Relaxed structures from a DFT study of Si2Cl6 adsorbed on hydroxylated α-Al2O3(0001), with 15.3 bridging OH per nm²

They can include metastable forms and reference structures, such as a clean host or a free molecule. Learned potentials proposed many of the starting structures, and made any amorphous part.

A slab (Al49Cl6H21O84Si2), relaxed in r2SCAN+rVV10 with the first 35 atoms held:
162
Lattice="12.5758 0 0 -6.2879 10.891 0 0 0 28" pbc="T T F"
Al 0.001 0 5
Al 8.085 1.556 5
Al 3.594 3.112 5
Al -0.897 4.668 5
Al 7.187 6.224 5
Al 2.696 7.78 5
Al -1.796 9.335 5
O 11.002 0.59 5.137
O 1.299 1.069 5.137
O 3.871 1.453 5.137
O 6.511 2.146 5.137
O 9.383 2.625 5.137
O -0.621 3.009 5.137
O 2.019 3.702 5.137
O 4.892 4.181 5.137
O 7.464 4.565 5.137
O -2.472 5.258 5.137
O 0.401 5.737 5.137
O 2.972 6.121 5.137
O 5.612 6.814 5.137
O -4.091 7.293 5.137
O -1.519 7.677 5.137
O 1.121 8.369 5.137
O 3.994 8.848 5.137
O 6.565 9.233 5.137
O -3.37 9.925 5.137
O -0.498 10.404 5.137
O 2.074 10.789 5.137
Al 5.391 1.038 6.002
Al 0.899 2.594 6.002
Al 8.984 4.149 6.002
Al 4.492 5.705 6.002
Al 0.001 7.261 6.002
Al -4.49 8.817 6.002
Al 3.594 10.373 6.002
Al 2.697 0.517 6.283
Al 10.781 2.076 6.277
Al 6.288 3.635 6.281
Al 1.798 5.188 6.278
Al -2.695 6.744 6.285
Al 5.391 8.297 6.282
Al 0.898 9.851 6.281
O 4.277 0.059 7.295
O 6.784 0.555 7.285
O 9.591 0.93 7.278
O -0.222 1.622 7.267
O 2.301 2.114 7.274
O 5.105 2.484 7.284
O 7.867 3.178 7.278
O 10.382 3.672 7.273
O 0.615 4.043 7.273
O 3.381 4.733 7.276
O 5.894 5.226 7.278
O 8.701 5.604 7.276
O -1.113 6.291 7.279
O 1.401 6.778 7.269
O 4.211 7.154 7.276
O 6.973 7.846 7.278
O -3.093 8.351 7.298
O -0.282 8.72 7.289
O 2.478 9.401 7.284
O 4.988 9.894 7.271
O -4.767 10.268 7.289
Al 12.566 -0.001 8.14
Al 8.082 1.558 8.135
Al 3.59 3.117 8.149
Al 2.701 7.765 8.149
Al -0.896 4.667 8.15
Al 7.19 6.229 8.155
Al -1.788 9.33 8.188
Al 5.383 1.043 8.609
Al 0.894 2.609 8.597
Al 8.99 4.16 8.606
Al 4.497 5.702 8.617
Al -0.008 7.247 8.611
Al -4.49 8.823 8.628
Al 3.585 10.365 8.612
O 1.076 0.97 9.421
O 9.217 2.518 9.446
O 2.219 3.583 9.448
O 1.316 8.238 9.434
O 6.552 9.454 9.449
O 8.338 0.127 9.478
O 11.171 0.474 9.459
O 3.865 1.644 9.476
O 6.706 2.036 9.471
O -0.619 3.231 9.453
O 4.719 4.059 9.459
O 7.474 4.795 9.456
O -2.28 5.145 9.456
O 0.229 5.619 9.457
O 2.981 6.337 9.464
O 5.802 6.697 9.467
O 8.306 7.194 9.468
O -1.519 7.912 9.46
O 3.808 8.738 9.463
O -3.163 9.844 9.548
O -0.704 10.335 9.529
Al 2.598 0.548 10.332
Al 0.897 9.797 10.322
Al 10.802 2.073 10.389
Al 6.314 3.651 10.383
Al 1.821 5.17 10.396
Al -2.679 6.738 10.39
Al 5.391 8.29 10.4
Al 12.532 0.001 10.713
Al 8.13 1.62 10.686
Al 3.607 3.101 10.721
Al -0.901 4.68 10.718
Al 7.178 6.25 10.734
Al 2.678 7.804 10.73
Al -1.813 9.367 10.83
O 2.49 1.955 11.529
O 5.177 2.605 11.535
O -0.223 8.868 11.511
O -4.77 10.44 11.511
O 6.859 0.574 11.647
H 6.005 1.106 11.62
O 9.6 1.089 11.565
O -0.423 1.532 11.602
H 0.311 2.168 11.636
O 7.692 3.112 11.598
O -2.04 3.551 11.586
O 0.64 4.19 11.561
O 3.193 4.615 11.62
O 6.037 5.107 11.594
O 8.713 5.762 11.573
O -1.3 6.197 11.595
O 1.556 6.66 11.594
H -0.551 6.814 11.642
O 4.208 7.332 11.576
O 6.755 7.763 11.619
O -2.921 8.179 11.631
O 2.24 9.368 11.569
O 5.13 9.776 11.605
H 2.996 9.976 11.626
H 8.427 3.747 11.657
H 3.938 5.237 11.669
H 7.498 8.385 11.697
O -2.108 10.714 12.114
H -2.538 7.831 12.445
H 0.016 9.008 12.441
H -4.683 10.694 12.443
H 9.753 1.3 12.486
H 2.431 1.808 12.482
H 5.233 2.807 12.477
H -1.718 3.303 12.457
H 0.803 4.418 12.477
H 6.364 4.844 12.458
H 8.865 6.019 12.485
H 1.869 6.431 12.472
H 4.39 7.551 12.489
H 5.482 9.537 12.467
H 6.954 0.216 12.577
Si -2.112 10.825 13.724
Cl 2.041 0.672 14.245
Cl 0.181 10.104 14.214
Cl 4.853 1.784 14.484
Cl -1.56 7.263 14.655
Cl -4.598 8.269 14.78
Si -2.674 8.957 15.053
Cl -2.426 9.466 17.007

A slab (Al49Cl6H21O84Si2), relaxed in r2SCAN+rVV10 with the first 35 atoms held:
162
Lattice="12.5758 0 0 -6.2879 10.891 0 0 0 28" pbc="T T F"
Al 0.001 0 5
Al 8.085 1.556 5
Al 3.594 3.112 5
Al -0.897 4.668 5
Al 7.187 6.224 5
Al 2.696 7.78 5
Al -1.796 9.335 5
O 11.002 0.59 5.137
O 1.299 1.069 5.137
O 3.871 1.453 5.137
O 6.511 2.146 5.137
O 9.383 2.625 5.137
O -0.621 3.009 5.137
O 2.019 3.702 5.137
O 4.892 4.181 5.137
O 7.464 4.565 5.137
O -2.472 5.258 5.137
O 0.401 5.737 5.137
O 2.972 6.121 5.137
O 5.612 6.814 5.137
O -4.091 7.293 5.137
O -1.519 7.677 5.137
O 1.121 8.369 5.137
O 3.994 8.848 5.137
O 6.565 9.233 5.137
O -3.37 9.925 5.137
O -0.498 10.404 5.137
O 2.074 10.789 5.137
Al 5.391 1.038 6.002
Al 0.899 2.594 6.002
Al 8.984 4.149 6.002
Al 4.492 5.705 6.002
Al 0.001 7.261 6.002
Al -4.49 8.817 6.002
Al 3.594 10.373 6.002
Al 2.696 0.519 6.281
Al 10.78 2.075 6.281
Al 6.289 3.631 6.281
Al 1.797 5.187 6.281
Al -2.694 6.743 6.281
Al 5.39 8.298 6.281
Al 0.899 9.854 6.281
O 4.275 0.065 7.281
O 6.789 0.559 7.278
O 9.598 0.933 7.279
O -0.216 1.621 7.28
O 2.297 2.115 7.278
O 5.107 2.489 7.278
O 7.869 3.177 7.28
O 10.382 3.671 7.278
O 0.615 4.045 7.278
O 3.377 4.733 7.28
O 5.89 5.227 7.278
O 8.7 5.601 7.278
O -1.115 6.289 7.28
O 1.399 6.783 7.278
O 4.208 7.156 7.28
O 6.97 7.845 7.281
O -3.092 8.338 7.278
O -0.283 8.712 7.279
O 2.479 9.4 7.281
O 4.992 9.894 7.278
O -4.775 10.268 7.279
Al -0.897 4.667 8.149
Al 8.086 1.554 8.151
Al 3.594 3.11 8.15
Al 7.188 6.222 8.151
Al 2.696 7.777 8.151
Al -1.795 9.334 8.151
Al -6.287 10.889 8.15
Al 5.387 1.038 8.611
Al 0.896 2.594 8.611
Al 8.981 4.15 8.611
Al 4.489 5.706 8.612
Al -0.002 7.262 8.611
Al -4.494 8.817 8.612
Al 3.591 10.372 8.612
O 8.36 0.12 9.465
O 11.185 0.476 9.468
O 1.112 0.963 9.464
O 3.868 1.676 9.461
O 6.696 2.033 9.466
O 9.197 2.52 9.466
O -0.623 3.232 9.463
O 2.202 3.59 9.468
O 4.704 4.076 9.465
O 7.462 4.788 9.461
O -2.289 5.146 9.467
O 0.213 5.633 9.463
O 2.971 6.343 9.465
O 5.796 6.701 9.469
O 8.298 7.188 9.466
O -1.521 7.901 9.464
O 1.305 8.257 9.468
O 3.807 8.743 9.467
O 6.564 9.455 9.465
O -3.187 9.813 9.469
O -0.684 10.3 9.467
Al 2.696 0.518 10.386
Al 10.78 2.073 10.386
Al 6.289 3.63 10.383
Al 1.795 5.184 10.386
Al -2.693 6.741 10.387
Al 5.391 8.295 10.389
Al 0.9 9.852 10.387
Al 12.555 0.018 10.72
Al 8.062 1.576 10.722
Al 3.572 3.131 10.721
Al -0.922 4.688 10.718
Al 7.165 6.243 10.723
Al 2.673 7.798 10.722
Al -1.818 9.355 10.722
O 6.938 0.443 11.613
H 4.821 0.603 11.646
O 9.603 1.099 11.57
O -0.421 1.541 11.622
O 2.444 1.999 11.603
H 0.331 2.159 11.637
O 5.116 2.656 11.558
O 7.662 3.097 11.628
O -2.044 3.554 11.611
H 8.416 3.711 11.649
O 0.616 4.216 11.569
O 3.166 4.648 11.633
O 6.043 5.109 11.607
O 8.707 5.766 11.567
O -1.321 6.209 11.628
O 1.55 6.665 11.61
H -0.568 6.824 11.65
O 4.213 7.322 11.573
O 6.764 7.764 11.63
O -2.943 8.223 11.611
O -0.277 8.878 11.569
O 2.272 9.32 11.63
O 5.144 9.778 11.614
O -4.768 10.436 11.571
O -2.218 10.877 11.629
H 3.919 5.262 11.661
H 7.518 8.378 11.652
H 3.024 9.936 11.652
H 7.339 0.158 12.437
H 2.829 1.718 12.437
H -1.643 3.278 12.438
H 6.443 4.808 12.426
H 1.95 6.373 12.433
H -2.546 7.936 12.436
H 5.548 9.489 12.436
H 9.764 1.371 12.473
H 5.293 2.89 12.469
H 0.753 4.52 12.466
H 8.876 6.018 12.474
H 4.369 7.599 12.476
H -0.11 9.141 12.473
H -4.599 10.701 12.475
Cl 0.501 2.358 14.529
Cl 4.167 1.6 14.692
Cl 4.756 4.869 14.684
Cl 1.046 5.599 14.87
Si 3.779 3.365 15.64
Si 1.457 3.755 15.648
Cl 4.453 3.243 17.556
Cl 0.763 3.694 17.559
